Relaxed structures from a DFT study of the asymmetric 45.0° tilt grain boundary about [110], (-2 2 7)/(-5 5 3) in CsCl-type NiAl

They can include metastable forms and reference structures, such as a clean host or a free molecule. Learned potentials proposed many of the starting structures, and made any amorphous part.

A form of the boundary (133 Al and 133 Ni atoms), relaxed in r2SCAN:
266
Lattice="4.05 0 -0.0014 2.025 15.4213 0.0083 0.0087 -1.8224 50.742" pbc="T T T"
Al 0 0 0
Ni 4.05 11.101 0.17
Al 2.025 6.759 0.384
Ni 4.05 2.421 0.578
Al 4.05 13.532 0.743
Ni 2.024 9.198 0.921
Al 4.049 4.853 1.148
Ni 2.024 0.535 1.333
Al 2.024 11.632 1.491
Ni 4.049 7.297 1.696
Al 2.024 2.956 1.911
Ni 2.024 14.059 2.068
Al 4.049 9.738 2.247
Ni 2.023 5.388 2.459
Al 4.048 1.069 2.664
Ni 4.049 12.166 2.807
Al 2.023 7.842 3.002
Ni 4.048 3.494 3.234
Al 4.048 14.6 3.399
Ni 2.023 10.284 3.563
Al 4.047 5.929 3.766
Ni 2.023 1.6 4.013
Al 2.023 12.705 4.147
Ni 4.048 8.38 4.32
Al 2.022 4.022 4.557
Ni 2.023 15.119 4.727
Al 4.047 10.822 4.897
Ni 2.022 6.472 5.061
Al 4.047 2.132 5.331
Ni 4.047 13.258 5.466
Al 2.022 8.932 5.622
Ni 4.046 4.589 5.862
Al 2.022 0.248 6.083
Ni 2.021 11.384 6.238
Al 4.046 7.025 6.365
Ni 2.021 2.641 6.684
Al 2.021 13.803 6.822
Ni 4.046 9.431 6.957
Al 2.02 5.102 7.155
Ni 4.046 0.767 7.445
Al 4.045 11.901 7.544
Ni 2.02 7.549 7.666
Al 4.046 3.184 7.953
Al 2.02 9.946 8.247
Ni 4.046 14.388 8.189
Ni 4.045 5.726 8.418
Al 2.021 1.34 8.848
Ni 2.019 12.452 8.849
Al 4.045 8.096 9.056
Ni 2.02 3.719 9.213
Ni 4.045 10.43 9.523
Al 2.02 14.86 9.587
Al 2.02 6.231 9.763
Al 4.044 12.966 10.191
Ni 4.046 1.882 10.324
Al 4.046 4.409 10.352
Ni 2.019 8.606 10.507
Al 2.021 11.002 10.704
Ni 2.02 0.023 10.885
Ni 4.044 6.798 11.062
Ni 2.018 13.215 11.481
Al 2.02 3.137 11.637
Al 4.044 9.265 11.938
Al 4.045 0.055 12.361
Ni 4.042 4.704 12.586
Al 2.018 6.088 12.568
Ni 2.017 10.681 12.916
Al 4.043 12.078 12.955
Ni 2.019 1.269 13.13
Ni 4.043 7.226 13.497
Al 4.044 2.55 13.56
Al 2.019 8.549 13.906
Ni 2.018 13.243 13.884
Ni 2.02 3.887 14.09
Al 4.043 14.562 14.237
Ni 4.044 9.9 14.433
Ni 4.044 0.44 14.83
Al 4.045 5.172 14.839
Ni 2.019 6.472 15.185
Al 2.019 11.187 15.178
Al 2.019 1.782 15.463
Ni 4.044 12.501 15.57
Al 4.044 7.801 15.832
Ni 4.044 3.063 16.026
Al 2.019 13.798 16.216
Ni 2.019 9.082 16.377
Al 2.019 4.383 16.581
Ni 2.019 -0.316 16.727
Al 4.044 10.393 16.936
Ni 4.044 5.706 17.186
Al 4.044 0.967 17.31
Ni 2.02 11.707 17.544
Al 2.019 6.99 17.683
Ni 2.02 2.278 17.892
Al 4.045 12.999 18.052
Ni 4.045 8.288 18.268
Al 4.045 3.583 18.45
Ni 2.02 14.293 18.642
Al 2.02 9.594 18.815
Ni 2.019 4.889 19.018
Al 2.02 0.176 19.181
Ni 4.045 10.891 19.384
Al 4.045 6.195 19.586
Ni 4.045 1.474 19.749
Al 2.02 12.2 19.953
Ni 2.02 7.498 20.133
Al 2.02 2.788 20.317
Ni 4.045 13.503 20.501
Al 4.045 8.802 20.695
Ni 4.045 4.092 20.88
Al 4.045 -0.613 21.068
Ni 2.02 10.102 21.255
Al 2.02 5.399 21.447
Ni 2.02 0.692 21.618
Al 4.045 11.409 21.816
Ni 4.045 6.709 22.005
Al 4.045 1.993 22.187
Ni 2.02 12.715 22.378
Al 2.02 8.006 22.569
Ni 2.021 3.3 22.748
Al 4.045 14.017 22.937
Ni 4.045 9.313 23.125
Al 4.045 4.603 23.312
Ni 4.046 -0.102 23.5
Al 2.02 10.615 23.689
Ni 2.021 5.907 23.876
Al 2.02 1.201 24.059
Ni 4.046 11.917 24.247
Al 4.045 7.213 24.437
Ni 4.045 2.503 24.621
Al 2.02 13.222 24.811
Ni 2.02 8.517 25.001
Al 2.021 3.807 25.183
Ni 2.02 -0.896 25.372
Al 4.045 9.821 25.56
Ni 4.046 5.112 25.742
Al 4.045 0.407 25.932
Ni 2.02 11.126 26.122
Al 2.02 6.416 26.306
Ni 2.02 1.711 26.496
Al 4.045 12.427 26.684
Ni 4.045 7.722 26.867
Al 4.045 3.014 27.054
Ni 2.02 13.731 27.243
Al 2.02 9.025 27.431
Ni 2.02 4.316 27.619
Al 2.021 -0.389 27.806
Ni 4.045 10.329 27.995
Al 4.046 5.622 28.174
Ni 4.046 0.914 28.365
Al 2.02 11.635 28.556
Ni 2.021 6.92 28.738
Al 2.021 2.22 28.927
Ni 4.045 12.936 29.125
Al 4.046 8.23 29.296
Ni 4.046 3.526 29.488
Al 2.02 14.242 29.675
Ni 2.02 9.537 29.864
Al 2.021 4.827 30.049
Ni 2.021 0.125 30.242
Al 4.046 10.841 30.426
Ni 4.046 6.131 30.61
Al 4.045 1.429 30.791
Ni 2.021 12.155 30.994
Al 2.021 7.434 31.157
Ni 2.02 2.738 31.359
Al 4.046 13.453 31.562
Ni 4.046 8.739 31.725
Al 4.046 4.034 31.928
Ni 4.046 -0.664 32.101
Al 2.021 10.045 32.293
Ni 2.021 5.341 32.476
Al 2.021 0.63 32.691
Ni 4.046 11.35 32.851
Al 4.046 6.639 33.06
Ni 4.046 1.922 33.199
Al 2.021 12.662 33.433
Ni 2.021 7.923 33.557
Al 2.022 3.235 33.807
Ni 4.046 13.944 34.016
Al 4.047 9.245 34.162
Ni 4.046 4.546 34.366
Al 4.047 -0.17 34.527
Ni 2.022 10.565 34.717
Al 2.021 5.828 34.911
Ni 2.022 1.127 35.173
Al 4.047 11.846 35.28
Al 4.047 2.441 35.565
Ni 4.046 7.157 35.558
Al 2.021 8.457 35.904
Ni 2.022 13.188 35.913
Ni 2.022 3.728 36.31
Al 2.022 -0.934 36.506
Ni 4.046 9.742 36.653
Al 4.047 5.08 36.837
Ni 4.047 0.386 36.859
Ni 2.022 6.402 37.246
Al 2.022 11.079 37.183
Ni 4.047 12.36 37.613
Al 2.023 1.551 37.788
Ni 4.048 2.948 37.827
Al 4.048 7.541 38.175
Ni 2.023 8.924 38.157
Al 2.021 13.574 38.382
Al 2.022 4.363 38.805
Al 4.045 10.492 39.106
Ni 4.047 0.413 39.262
Ni 2.022 6.831 39.681
Ni 4.045 13.606 39.858
Al 4.045 2.626 40.039
Ni 4.046 5.023 40.236
Al 2.02 9.219 40.391
Ni 2.019 11.746 40.419
Al 2.021 0.663 40.552
Al 4.046 7.398 40.98
Al 4.045 -1.232 41.156
Ni 2.02 3.199 41.22
Ni 4.046 9.909 41.53
Al 2.021 5.532 41.687
Ni 4.046 1.177 41.894
Al 4.045 12.289 41.895
Ni 2.021 7.903 42.325
Al 4.045 3.683 42.496
Ni 2.02 -0.759 42.554
Al 2.02 10.445 42.79
Ni 4.045 6.08 43.077
Al 2.02 1.727 43.199
Ni 2.019 12.862 43.298
Al 4.045 8.526 43.588
Ni 2.02 4.198 43.786
Al 4.044 -0.175 43.921
Ni 4.044 10.987 44.06
Al 2.02 6.604 44.378
Ni 4.044 2.244 44.505
Al 4.044 13.381 44.66
Ni 2.02 9.04 44.881
Al 4.044 4.697 45.121
Ni 2.019 0.371 45.277
Al 2.019 11.497 45.412
Ni 4.044 7.156 45.682
Al 2.018 2.807 45.846
Ni 4.042 -1.49 46.017
Al 4.044 9.606 46.187
Ni 2.018 5.249 46.423
Al 4.043 0.924 46.596
Ni 4.043 12.028 46.73
Al 2.018 7.7 46.977
Ni 4.042 3.345 47.18
Al 2.017 -0.971 47.344
Ni 2.018 10.135 47.509
Al 4.043 5.787 47.741
Ni 2.017 1.462 47.937
Al 2.018 12.56 48.079
Ni 4.043 8.241 48.284
Al 2.017 3.891 48.496
Ni 4.042 -0.43 48.675
Al 4.042 10.673 48.832
Ni 2.017 6.331 49.047
Al 4.041 1.997 49.252
Ni 4.042 13.094 49.41
Al 2.017 8.775 49.595
Ni 4.041 4.431 49.822
Al 2.016 0.097 50
Ni 2.016 11.208 50.165
Al 4.041 6.87 50.359
Ni 2.015 2.527 50.573

A form of the boundary (133 Al and 133 Ni atoms), relaxed in r2SCAN:
266
Lattice="4.05 0 -0.0013 2.025 15.4213 -0.0025 0.007 -1.7855 50.7418" pbc="T T T"
Al 0 0 0
Ni 4.05 11.101 0.17
Al 2.025 6.759 0.383
Ni 4.05 2.421 0.578
Al 4.05 13.532 0.743
Ni 2.024 9.198 0.921
Al 4.049 4.853 1.148
Ni 2.024 0.535 1.332
Al 2.024 11.632 1.491
Ni 4.049 7.298 1.696
Al 2.024 2.956 1.911
Ni 2.024 14.059 2.068
Al 4.049 9.738 2.247
Ni 2.023 5.388 2.459
Al 4.048 1.069 2.664
Ni 4.048 12.166 2.807
Al 2.023 7.842 3.002
Ni 4.048 3.494 3.233
Al 4.048 14.6 3.4
Ni 2.023 10.284 3.563
Al 4.048 5.929 3.765
Ni 2.023 1.601 4.013
Al 2.023 12.705 4.147
Ni 4.048 8.38 4.321
Al 2.022 4.023 4.556
Ni 2.023 15.119 4.727
Al 4.047 10.822 4.898
Ni 2.022 6.472 5.06
Al 4.047 2.132 5.331
Ni 4.047 13.259 5.467
Al 2.022 8.932 5.622
Ni 4.046 4.59 5.861
Al 2.022 0.249 6.083
Ni 2.021 11.385 6.239
Al 4.046 7.025 6.366
Ni 2.021 2.643 6.683
Al 2.021 13.804 6.823
Ni 4.046 9.431 6.959
Al 2.02 5.104 7.154
Ni 4.046 0.767 7.445
Al 4.045 11.902 7.545
Ni 2.02 7.549 7.667
Al 4.046 3.185 7.952
Al 2.021 9.946 8.248
Ni 4.045 14.388 8.189
Ni 4.045 5.728 8.419
Al 2.021 1.341 8.846
Ni 2.019 12.451 8.851
Al 4.045 8.098 9.057
Ni 2.02 3.721 9.212
Ni 4.046 10.432 9.524
Al 2.02 14.861 9.587
Al 2.02 6.232 9.764
Al 4.044 12.969 10.192
Ni 4.046 1.883 10.317
Al 4.046 4.409 10.352
Ni 2.019 8.606 10.509
Al 2.021 11.002 10.705
Ni 2.02 0.028 10.884
Ni 4.044 6.797 11.063
Ni 2.018 13.215 11.482
Al 2.02 3.132 11.634
Al 4.044 9.267 11.937
Al 4.044 0.055 12.362
Ni 4.042 4.704 12.585
Al 2.018 6.087 12.569
Ni 2.018 10.682 12.916
Al 4.043 12.078 12.954
Ni 2.019 1.269 13.132
Ni 4.043 7.227 13.495
Al 4.044 2.55 13.56
Al 2.019 8.549 13.904
Ni 2.019 13.243 13.884
Ni 2.019 3.887 14.089
Al 4.044 14.562 14.237
Ni 4.044 9.901 14.432
Ni 4.044 0.44 14.83
Al 4.044 5.172 14.838
Ni 2.019 6.472 15.183
Al 2.019 11.188 15.178
Al 2.019 1.783 15.463
Ni 4.044 12.501 15.57
Al 4.044 7.801 15.831
Ni 4.044 3.064 16.026
Al 2.019 13.799 16.216
Ni 2.019 9.082 16.376
Al 2.019 4.383 16.581
Ni 2.019 -0.315 16.727
Al 4.044 10.393 16.936
Ni 4.044 5.706 17.184
Al 4.044 0.967 17.31
Ni 2.019 11.707 17.544
Al 2.019 6.99 17.682
Ni 2.02 2.279 17.892
Al 4.044 12.999 18.052
Ni 4.045 8.288 18.267
Al 4.044 3.584 18.45
Ni 2.02 14.293 18.642
Al 2.02 9.594 18.814
Ni 2.019 4.89 19.018
Al 2.02 0.176 19.181
Ni 4.045 10.891 19.383
Al 4.044 6.195 19.585
Ni 4.045 1.474 19.749
Al 2.02 12.2 19.952
Ni 2.02 7.498 20.132
Al 2.02 2.788 20.317
Ni 4.045 13.504 20.501
Al 4.045 8.802 20.694
Ni 4.045 4.092 20.879
Al 4.045 -0.613 21.067
Ni 2.02 10.102 21.254
Al 2.02 5.399 21.446
Ni 2.02 0.693 21.618
Al 4.045 11.409 21.815
Ni 4.045 6.709 22.005
Al 4.045 1.994 22.187
Ni 2.02 12.715 22.377
Al 2.02 8.007 22.568
Ni 2.02 3.3 22.747
Al 4.045 14.018 22.937
Ni 4.045 9.313 23.124
Al 4.045 4.604 23.312
Ni 4.045 -0.102 23.5
Al 2.02 10.615 23.688
Ni 2.02 5.907 23.876
Al 2.02 1.202 24.058
Ni 4.045 11.918 24.247
Al 4.045 7.213 24.436
Ni 4.045 2.503 24.621
Al 2.02 13.222 24.81
Ni 2.02 8.517 25
Al 2.021 3.808 25.182
Ni 4.045 14.526 25.368
Al 4.045 9.822 25.559
Ni 4.046 5.113 25.742
Al 4.045 0.408 25.931
Ni 2.02 11.127 26.121
Al 2.02 6.416 26.305
Ni 2.02 1.712 26.495
Al 4.045 12.428 26.683
Ni 4.045 7.722 26.866
Al 4.045 3.015 27.053
Ni 2.02 13.731 27.242
Al 2.02 9.026 27.43
Ni 2.02 4.317 27.618
Al 2.021 -0.388 27.805
Ni 4.045 10.33 27.994
Al 4.046 5.623 28.173
Ni 4.046 0.914 28.364
Al 2.02 11.636 28.555
Ni 2.021 6.921 28.737
Al 2.021 2.221 28.926
Ni 4.045 12.937 29.124
Al 4.046 8.231 29.295
Ni 4.046 3.527 29.488
Al 2.02 14.243 29.674
Ni 2.02 9.537 29.862
Al 2.021 4.828 30.048
Ni 2.021 0.126 30.241
Al 4.046 10.841 30.425
Ni 4.046 6.132 30.609
Al 4.045 1.43 30.789
Ni 2.021 12.156 30.993
Al 2.021 7.435 31.156
Ni 2.02 2.739 31.358
Al 4.046 13.454 31.56
Ni 4.046 8.74 31.724
Al 4.046 4.035 31.927
Ni 4.046 -0.663 32.099
Al 2.021 10.046 32.292
Ni 2.021 5.342 32.475
Al 2.021 0.631 32.689
Ni 4.046 11.351 32.85
Al 4.046 6.64 33.06
Ni 4.046 1.923 33.198
Al 2.022 12.663 33.431
Ni 2.021 7.924 33.557
Al 2.022 3.236 33.806
Ni 4.046 13.945 34.015
Al 4.047 9.246 34.161
Ni 4.046 4.547 34.365
Al 4.047 -0.169 34.526
Ni 2.022 10.566 34.716
Al 2.021 5.829 34.911
Ni 2.022 1.129 35.172
Al 4.047 11.847 35.278
Al 4.047 2.442 35.563
Ni 4.046 7.157 35.559
Al 2.021 8.458 35.904
Ni 2.022 13.189 35.911
Ni 2.022 3.729 36.309
Al 2.022 -0.933 36.505
Ni 4.046 9.743 36.653
Al 4.047 5.081 36.837
Ni 4.047 0.387 36.858
Ni 2.022 6.403 37.247
Al 2.022 11.08 37.182
Ni 4.047 12.361 37.609
Al 2.023 1.551 37.787
Ni 4.048 2.948 37.826
Al 4.048 7.543 38.173
Ni 2.023 8.926 38.157
Al 2.021 13.575 38.38
Al 2.022 4.363 38.804
Al 4.045 10.498 39.108
Ni 4.047 0.415 39.26
Ni 2.021 6.833 39.679
Ni 4.046 13.602 39.857
Al 4.045 2.628 40.037
Ni 4.046 5.023 40.233
Al 2.02 9.221 40.39
Ni 2.019 11.747 40.425
Al 2.021 0.661 40.55
Al 4.046 7.398 40.977
Al 4.045 -1.231 41.154
Ni 2.02 3.198 41.218
Ni 4.045 9.908 41.529
Al 2.021 5.532 41.684
Ni 4.046 1.179 41.891
Al 4.045 12.289 41.895
Ni 2.021 7.902 42.322
Al 4.045 3.684 42.494
Ni 2.02 -0.758 42.552
Al 2.02 10.445 42.789
Ni 4.045 6.081 43.075
Al 2.02 1.728 43.196
Ni 2.019 12.862 43.296
Al 4.045 8.526 43.587
Ni 2.019 4.199 43.783
Al 4.044 -0.174 43.918
Ni 4.044 10.987 44.059
Al 2.019 6.605 44.376
Ni 4.044 2.245 44.502
Al 4.044 13.381 44.659
Ni 2.019 9.04 44.88
Al 4.044 4.697 45.119
Ni 2.019 0.371 45.275
Al 2.019 11.498 45.41
Ni 4.044 7.158 45.681
Al 2.018 2.808 45.843
Ni 4.042 -1.489 46.014
Al 4.043 9.607 46.186
Ni 2.018 5.25 46.421
Al 4.043 0.925 46.594
Ni 4.043 12.029 46.729
Al 2.018 7.701 46.976
Ni 4.042 3.346 47.179
Al 2.017 -0.97 47.342
Ni 2.018 10.136 47.508
Al 4.042 5.787 47.74
Ni 2.017 1.463 47.935
Al 2.017 12.561 48.078
Ni 4.043 8.242 48.283
Al 2.017 3.892 48.494
Ni 4.042 -0.429 48.673
Al 4.042 10.674 48.831
Ni 2.016 6.332 49.045
Al 4.041 1.998 49.251
Ni 4.042 13.095 49.409
Al 2.017 8.776 49.594
Ni 4.041 4.432 49.82
Al 2.016 0.098 49.998
Ni 2.016 11.209 50.164
Al 4.041 6.871 50.358
Ni 2.015 2.529 50.572

A form of the boundary (133 Al and 133 Ni atoms), relaxed in r2SCAN:
266
Lattice="4.05 0 -0.0013 2.025 15.4213 0.0055 0.0076 2.4416 50.7449" pbc="T T T"
Al 0 0 0
Ni 4.05 11.083 0.194
Al 2.025 6.764 0.374
Ni 4.05 2.439 0.556
Al 4.05 13.518 0.761
Ni 2.024 9.191 0.952
Al 4.05 4.872 1.125
Ni 2.024 0.533 1.314
Al 2.024 11.62 1.521
Ni 4.049 7.296 1.698
Al 2.024 2.972 1.875
Ni 2.024 14.054 2.073
Al 4.049 9.727 2.276
Ni 2.024 5.406 2.451
Al 4.049 1.07 2.63
Ni 4.049 12.16 2.844
Al 2.024 7.831 3.031
Ni 4.049 3.503 3.186
Al 4.048 14.593 3.399
Ni 2.022 10.262 3.604
Al 4.048 5.938 3.781
Ni 2.023 1.609 3.943
Al 2.023 12.699 4.156
Ni 4.048 8.361 4.35
Al 2.023 4.052 4.516
Ni 2.023 15.149 4.71
Al 4.047 10.79 4.918
Ni 2.023 6.471 5.119
Al 4.048 2.16 5.267
Ni 4.047 13.229 5.491
Al 2.023 8.9 5.685
Ni 4.047 4.578 5.854
Al 4.047 15.67 6.032
Ni 2.022 11.322 6.229
Al 4.047 7.011 6.445
Ni 2.022 2.719 6.575
Al 2.022 13.77 6.763
Ni 4.047 9.445 7.026
Al 2.022 5.121 7.195
Ni 4.046 0.828 7.329
Al 4.046 11.852 7.559
Ni 2.021 7.556 7.771
Al 4.046 3.242 7.953
Ni 4.046 14.234 8.117
Al 2.021 9.974 8.346
Ni 4.046 5.656 8.537
Al 2.021 1.372 8.602
Ni 2.02 12.39 8.826
Al 4.046 8.101 9.108
Ni 2.021 3.797 9.312
Al 2.02 14.789 9.301
Ni 4.045 10.58 9.683
Al 2.021 6.239 9.812
Ni 4.045 1.783 9.992
Ni 2.02 8.598 10.423
Al 4.044 13.004 10.369
Ni 4.045 15.405 10.518
Al 4.046 4.245 10.696
Al 2.02 11.095 10.974
Al 2.02 2.345 11.319
Ni 4.045 6.784 11.273
Ni 2.021 5.125 11.831
Al 4.046 9.201 11.761
Al 2.02 15.525 11.794
Ni 4.045 11.478 12.252
Ni 4.044 2.34 12.609
Al 2.02 7.52 12.612
Ni 2.02 12.976 12.634
Al 4.045 14.136 13.096
Al 4.044 4.811 13.396
Ni 2.019 3.464 13.469
Al 2.019 10.678 13.719
Ni 2.02 15.362 14.047
Al 2.02 1.286 14.234
Ni 2.019 5.904 14.318
Ni 4.045 12.053 14.55
Al 4.044 7.3 14.578
Ni 4.045 2.609 15.017
Ni 2.019 8.521 15.133
Al 2.02 13.264 15.085
Al 4.044 9.873 15.639
Al 2.02 3.894 15.683
Ni 4.045 14.636 15.654
Ni 4.045 5.23 15.992
Ni 2.019 11.113 16.227
Al 2.02 15.95 16.316
Al 2.019 6.516 16.621
Ni 2.019 1.786 16.812
Al 4.044 12.486 16.915
Ni 4.044 7.838 17.034
Al 4.044 3.125 17.41
Ni 2.02 13.822 17.501
Al 2.019 9.099 17.624
Ni 2.019 4.451 18.003
Al 4.044 15.112 18.104
Ni 4.044 10.391 18.167
Al 4.044 5.743 18.458
Ni 4.045 1.017 18.705
Al 2.019 11.687 18.744
Ni 2.02 7.034 19.027
Al 2.02 2.316 19.245
Ni 4.045 12.989 19.345
Al 4.045 8.32 19.527
Ni 4.045 3.632 19.816
Al 2.02 14.304 19.938
Ni 2.021 9.598 20.092
Al 2.021 4.938 20.374
Ni 4.045 15.618 20.53
Al 4.045 10.902 20.636
Ni 4.046 6.236 20.909
Al 4.045 1.518 21.102
Ni 2.02 12.189 21.21
Al 2.021 7.534 21.446
Ni 2.02 2.828 21.668
Al 4.045 13.511 21.786
Ni 4.046 8.825 21.985
Al 4.045 4.139 22.23
Ni 2.02 14.827 22.368
Al 2.021 10.121 22.539
Ni 2.021 5.451 22.783
Al 4.045 16.142 22.948
Ni 4.046 11.421 23.081
Al 4.046 6.745 23.336
Ni 4.046 2.041 23.52
Al 2.02 12.725 23.656
Ni 2.021 8.046 23.877
Al 2.021 3.345 24.094
Ni 4.046 14.036 24.213
Al 4.046 9.337 24.429
Ni 4.046 4.654 24.651
Al 2.021 15.34 24.798
Ni 2.021 10.635 24.973
Al 2.02 5.95 25.218
Ni 2.021 1.231 25.372
Al 4.046 11.934 25.526
Ni 4.045 7.249 25.771
Al 4.046 2.543 25.946
Ni 2.021 13.229 26.093
Al 2.02 8.546 26.315
Ni 2.021 3.848 26.531
Al 4.046 14.539 26.65
Ni 4.046 9.837 26.867
Al 4.046 5.158 27.088
Ni 2.02 15.843 27.224
Al 2.021 11.138 27.408
Ni 2.021 6.463 27.662
Al 2.021 1.742 27.796
Ni 4.045 12.433 27.961
Al 4.046 7.762 28.205
Ni 4.046 3.056 28.376
Al 2.021 13.744 28.513
Ni 2.02 9.059 28.758
Al 2.021 4.372 28.958
Ni 4.046 15.055 29.075
Al 4.046 10.35 29.297
Ni 4.046 5.695 29.534
Al 2.021 16.365 29.642
Ni 2.02 11.648 29.835
Al 2.021 6.981 30.108
Ni 2.021 2.265 30.214
Al 4.046 12.945 30.37
Ni 4.045 8.285 30.652
Al 4.046 3.579 30.806
Ni 2.021 14.251 30.928
Al 2.021 9.563 31.217
Ni 2.021 4.894 31.399
Al 4.046 15.567 31.499
Ni 4.046 10.849 31.716
Al 4.047 6.196 32
Ni 2.021 16.866 32.039
Al 2.022 12.14 32.286
Al 2.022 2.771 32.64
Ni 2.022 7.492 32.576
Ni 4.047 13.432 32.741
Al 4.047 8.784 33.12
Ni 4.047 4.062 33.243
Al 2.022 14.758 33.334
Ni 2.022 10.045 33.71
Al 2.022 5.398 33.829
Ni 4.047 16.097 33.932
Al 4.047 11.368 34.123
Al 4.047 1.934 34.428
Ni 4.047 6.771 34.517
Ni 2.022 12.654 34.751
Ni 2.021 3.247 35.09
Al 2.022 8.01 35.105
Al 4.046 13.989 35.06
Ni 4.047 9.363 35.611
Al 4.046 4.619 35.659
Ni 2.021 15.274 35.727
Ni 2.021 5.83 36.194
Al 2.022 10.583 36.166
Ni 4.047 11.979 36.426
Al 4.046 16.597 36.51
Ni 4.047 2.521 36.697
Al 4.047 7.206 37.025
Al 2.022 13.073 37.347
Ni 4.047 14.42 37.275
Al 2.021 3.748 37.648
Ni 4.046 4.907 38.11
Al 4.046 10.363 38.132
Ni 2.022 15.543 38.135
Ni 2.021 6.405 38.492
Ni 4.045 12.758 38.913
Al 4.046 2.358 38.95
Al 2.02 8.682 38.982
Al 4.046 15.539 39.425
Ni 2.021 11.099 39.471
Al 4.046 6.789 39.77
Al 2.02 13.639 40.048
Ni 2.021 2.479 40.226
Ni 4.046 9.285 40.321
Al 2.022 4.88 40.374
Ni 2.021 16.101 40.752
Al 4.046 11.645 40.932
Ni 2.022 7.304 41.061
Al 4.046 3.094 41.443
Ni 4.046 14.086 41.432
Al 2.02 9.782 41.636
Ni 4.046 5.493 41.918
Al 4.045 16.512 42.142
Ni 2.02 12.227 42.207
Al 4.045 7.909 42.398
Ni 2.02 3.649 42.627
Al 2.02 14.641 42.791
Ni 4.045 10.327 42.973
Al 2.02 6.031 43.184
Ni 2.02 17.055 43.415
Al 4.044 12.763 43.549
Ni 2.019 8.439 43.718
Al 4.044 4.113 43.981
Ni 4.044 15.165 44.169
Al 2.019 10.872 44.299
Ni 4.045 6.561 44.515
Al 2.019 2.213 44.712
Ni 2.019 13.305 44.89
Al 4.044 8.983 45.059
Ni 2.019 4.654 45.253
Al 2.019 15.723 45.477
Ni 4.043 11.412 45.625
Al 2.019 7.094 45.826
Ni 4.043 2.735 46.034
Al 4.043 13.831 46.227
Ni 2.018 9.522 46.394
Al 4.043 5.184 46.588
Ni 4.043 16.274 46.801
Al 2.018 11.945 46.963
Ni 4.044 7.622 47.14
Al 2.018 3.29 47.345
Ni 2.017 14.381 47.558
Al 4.043 10.053 47.713
Ni 2.017 5.723 47.9
Al 2.017 16.813 48.114
Ni 4.042 12.477 48.293
Al 2.018 8.157 48.468
Ni 4.042 3.83 48.671
Al 4.042 14.911 48.869
Ni 2.017 10.587 49.046
Al 4.042 6.263 49.223
Ni 4.042 17.35 49.43
Al 2.016 13.012 49.619
Ni 4.042 8.693 49.792
Al 2.017 4.365 49.983
Ni 2.016 15.444 50.188
Al 4.041 11.119 50.37
Ni 2.017 6.8 50.55
